Relaxed structures from a DFT study of CH3NH2 adsorbed on Co/Si-terminated CoSi(100)

They can include metastable forms and reference structures, such as a clean host or a free molecule. Learned potentials proposed many of the starting structures, and made any amorphous part.

A slab (CCo48H5NSi48), relaxed in rev-vdW-DF2 with the first 48 atoms held:
103
Lattice="12.4992 0 0 -3.1248 9.3744 0 0 0 25" pbc="T T F"
Co 0 2.219 6
Co 6.25 2.219 6
Co 3.125 5.344 6
Co 9.374 5.344 6
Co 0 8.469 6
Co 6.25 8.469 6
Si 0.983 0 6.055
Si 7.232 0 6.055
Si 4.107 3.125 6.055
Si 10.357 3.125 6.055
Si 0.983 6.25 6.055
Si 7.232 6.25 6.055
Si 4.687 0.58 6.874
Si 10.937 0.58 6.874
Co 2.468 1.562 6.929
Co 8.718 1.562 6.929
Si 1.562 3.704 6.874
Si 7.812 3.704 6.874
Co -0.657 4.687 6.929
Co 5.593 4.687 6.929
Si -1.562 6.829 6.874
Si 4.687 6.829 6.874
Co 2.468 7.812 6.929
Co 8.718 7.812 6.929
Co 4.687 2.468 8.21
Co 10.937 2.468 8.21
Co 1.562 5.593 8.21
Co 7.812 5.593 8.21
Co -1.562 8.718 8.21
Co 4.687 8.718 8.21
Si 0.58 1.562 8.264
Si 6.829 1.562 8.264
Si 3.704 4.687 8.264
Si 9.954 4.687 8.264
Si 0.58 7.812 8.264
Si 6.829 7.812 8.264
Co 5.344 0 9.139
Co 11.594 0 9.139
Si 3.125 0.983 9.084
Si 9.374 0.983 9.084
Co 2.219 3.125 9.139
Co 8.469 3.125 9.139
Si 0 4.107 9.084
Si 6.25 4.107 9.084
Co -0.906 6.25 9.139
Co 5.344 6.25 9.139
Si 3.125 7.232 9.084
Si 9.374 7.232 9.084
Co 0.012 2.23 10.429
Co 6.262 2.215 10.427
Co 3.142 5.339 10.422
Co 9.387 5.34 10.424
Co 0.01 8.462 10.425
Co 6.261 8.466 10.426
Si 0.982 0 10.485
Si 4.111 3.122 10.494
Si 10.358 3.129 10.498
Si 0.987 6.246 10.484
Si 7.233 6.245 10.492
Si 4.108 9.373 10.493
Si 4.693 0.566 11.304
Si 10.94 0.572 11.305
Co 2.483 1.533 11.309
Co 8.733 1.536 11.316
Si 1.58 3.693 11.3
Si 7.82 3.693 11.305
Co -0.647 4.687 11.346
Co 5.615 4.659 11.314
Si -1.55 6.816 11.323
Si 4.695 6.817 11.305
Co 2.49 7.783 11.304
Co 8.728 7.789 11.301
Co 4.731 2.482 12.612
Co 10.98 2.485 12.615
Co 1.621 5.609 12.596
Co 7.867 5.615 12.615
Co -1.527 8.735 12.6
Co 4.729 8.736 12.613
Si 0.613 1.54 12.845
Si 6.851 1.534 12.845
Si 3.741 4.667 12.845
Si 9.985 4.662 12.845
Si 0.596 7.776 12.784
Si 6.854 7.8 12.838
Co 2.222 3.07 13.405
Co 8.459 3.072 13.411
Co 5.341 6.196 13.41
Si 9.443 7.209 13.441
Co 2.193 9.308 13.413
Co 8.46 9.325 13.415
Si 3.213 0.937 13.476
Si 9.468 0.944 13.483
Si 0.115 4.044 13.462
Si 6.348 4.07 13.479
Co -0.892 6.153 13.529
Si 3.219 7.19 13.475
N -0.647 6.507 15.505
H -0.799 7.515 15.63
H 0.347 6.343 15.704
H 9.957 5.952 16.246
H -1.306 4.677 16.323
C -1.486 5.75 16.464
H -1.267 6.029 17.507

A slab (CCo48H5NSi48), relaxed in rev-vdW-DF2 with the first 48 atoms held:
103
Lattice="12.4992 0 0 -3.1248 9.3744 0 0 0 25" pbc="T T F"
Co 0 2.219 6
Co 6.25 2.219 6
Co 3.125 5.344 6
Co 9.374 5.344 6
Co 0 8.469 6
Co 6.25 8.469 6
Si 0.983 0 6.055
Si 7.232 0 6.055
Si 4.107 3.125 6.055
Si 10.357 3.125 6.055
Si 0.983 6.25 6.055
Si 7.232 6.25 6.055
Si 4.687 0.58 6.874
Si 10.937 0.58 6.874
Co 2.468 1.562 6.929
Co 8.718 1.562 6.929
Si 1.562 3.704 6.874
Si 7.812 3.704 6.874
Co -0.657 4.687 6.929
Co 5.593 4.687 6.929
Si -1.562 6.829 6.874
Si 4.687 6.829 6.874
Co 2.468 7.812 6.929
Co 8.718 7.812 6.929
Co 4.687 2.468 8.21
Co 10.937 2.468 8.21
Co 1.562 5.593 8.21
Co 7.812 5.593 8.21
Co -1.562 8.718 8.21
Co 4.687 8.718 8.21
Si 0.58 1.562 8.264
Si 6.829 1.562 8.264
Si 3.704 4.687 8.264
Si 9.954 4.687 8.264
Si 0.58 7.812 8.264
Si 6.829 7.812 8.264
Co 5.344 0 9.139
Co 11.594 0 9.139
Si 3.125 0.983 9.084
Si 9.374 0.983 9.084
Co 2.219 3.125 9.139
Co 8.469 3.125 9.139
Si 0 4.107 9.084
Si 6.25 4.107 9.084
Co -0.906 6.25 9.139
Co 5.344 6.25 9.139
Si 3.125 7.232 9.084
Si 9.374 7.232 9.084
Co 0.01 2.212 10.427
Co 6.26 2.217 10.426
Co 3.137 5.339 10.427
Co 9.387 5.355 10.429
Co 0.018 8.464 10.421
Co 6.264 8.466 10.425
Si 4.108 3.123 10.492
Si 10.357 3.124 10.486
Si 0.986 6.246 10.494
Si 7.234 6.254 10.498
Si -2.138 9.372 10.483
Si 4.108 9.369 10.491
Si 4.696 0.568 11.303
Si 10.953 0.565 11.328
Co 2.488 1.533 11.304
Co 8.728 1.54 11.298
Si 1.567 3.69 11.304
Si 7.815 3.699 11.304
Co -0.642 4.656 11.309
Co 5.609 4.662 11.315
Si -1.545 6.817 11.3
Si 4.695 6.818 11.304
Co 2.491 7.784 11.314
Co 8.727 7.813 11.349
Co 4.729 2.488 12.611
Co 10.972 2.482 12.603
Co 1.607 5.606 12.611
Co 7.855 5.61 12.616
Co -1.504 8.732 12.591
Co 4.742 8.739 12.615
Si 0.595 1.519 12.798
Si 6.853 1.552 12.836
Si 3.727 4.66 12.844
Si 9.988 4.666 12.847
Si 0.616 7.792 12.845
Si 6.861 7.786 12.844
Si 9.432 0.961 13.434
Co 2.195 3.057 13.412
Co 8.458 3.078 13.414
Co -0.902 6.194 13.404
Co 5.334 6.197 13.411
Co 2.217 9.322 13.408
Si 3.223 0.94 13.467
Si 0.089 4.06 13.476
Si 6.343 4.07 13.482
Si 3.223 7.194 13.479
Si 9.491 7.171 13.465
Co 8.485 9.273 13.549
N 11.698 0.263 15.553
H 11.425 1.248 15.645
H 1.259 0.622 15.834
H 7.818 9.094 15.985
H -2.393 8.347 16.229
C 0.459 0.032 16.3
H 0.359 0.322 17.358

A slab (CCo48H5NSi48), relaxed in rev-vdW-DF2 with the first 48 atoms held:
103
Lattice="12.4992 0 0 -3.1248 9.3744 0 0 0 25" pbc="T T F"
Co 0 2.219 6
Co 6.25 2.219 6
Co 3.125 5.344 6
Co 9.374 5.344 6
Co 0 8.469 6
Co 6.25 8.469 6
Si 0.983 0 6.055
Si 7.232 0 6.055
Si 4.107 3.125 6.055
Si 10.357 3.125 6.055
Si 0.983 6.25 6.055
Si 7.232 6.25 6.055
Si 4.687 0.58 6.874
Si 10.937 0.58 6.874
Co 2.468 1.562 6.929
Co 8.718 1.562 6.929
Si 1.562 3.704 6.874
Si 7.812 3.704 6.874
Co -0.657 4.687 6.929
Co 5.593 4.687 6.929
Si -1.562 6.829 6.874
Si 4.687 6.829 6.874
Co 2.468 7.812 6.929
Co 8.718 7.812 6.929
Co 4.687 2.468 8.21
Co 10.937 2.468 8.21
Co 1.562 5.593 8.21
Co 7.812 5.593 8.21
Co -1.562 8.718 8.21
Co 4.687 8.718 8.21
Si 0.58 1.562 8.264
Si 6.829 1.562 8.264
Si 3.704 4.687 8.264
Si 9.954 4.687 8.264
Si 0.58 7.812 8.264
Si 6.829 7.812 8.264
Co 5.344 0 9.139
Co 11.594 0 9.139
Si 3.125 0.983 9.084
Si 9.374 0.983 9.084
Co 2.219 3.125 9.139
Co 8.469 3.125 9.139
Si 0 4.107 9.084
Si 6.25 4.107 9.084
Co -0.906 6.25 9.139
Co 5.344 6.25 9.139
Si 3.125 7.232 9.084
Si 9.374 7.232 9.084
Co 0.013 2.23 10.428
Co 6.262 2.215 10.427
Co 3.142 5.339 10.422
Co 9.388 5.34 10.425
Co 0.012 8.461 10.425
Co 6.26 8.466 10.426
Si 0.983 0 10.483
Si 4.111 3.122 10.493
Si 10.358 3.129 10.498
Si 0.987 6.248 10.485
Si 7.233 6.245 10.492
Si 4.108 9.372 10.494
Si 4.693 0.566 11.303
Si 10.94 0.572 11.304
Co 2.483 1.534 11.306
Co 8.734 1.536 11.315
Si 1.582 3.695 11.298
Si 7.82 3.693 11.305
Co -0.648 4.689 11.347
Co 5.615 4.66 11.314
Si -1.548 6.815 11.327
Si 4.695 6.818 11.305
Co 2.488 7.783 11.308
Co 8.729 7.788 11.302
Co 4.732 2.483 12.61
Co 10.979 2.484 12.615
Co 1.619 5.609 12.598
Co 7.868 5.615 12.615
Co -1.527 8.736 12.594
Co 4.728 8.736 12.613
Si 0.615 1.536 12.844
Si 6.852 1.535 12.844
Si 3.741 4.668 12.846
Si 9.985 4.662 12.845
Si 0.591 7.774 12.797
Si 6.855 7.799 12.838
Co 2.223 3.069 13.403
Co 8.459 3.071 13.411
Si 0.115 4.034 13.448
Co 5.342 6.196 13.409
Si 9.449 7.208 13.445
Co 2.193 9.309 13.412
Co 8.461 9.323 13.412
Si 3.214 0.94 13.467
Si 9.468 0.942 13.481
Si 6.349 4.071 13.478
Si 3.219 7.19 13.477
Co -0.897 6.153 13.55
N -0.597 6.339 15.564
H 0.411 6.176 15.675
H -0.472 8.432 15.806
H -1.06 5.537 16.004
H -2.057 7.732 16.192
C -0.974 7.58 16.281
H -0.692 7.532 17.344
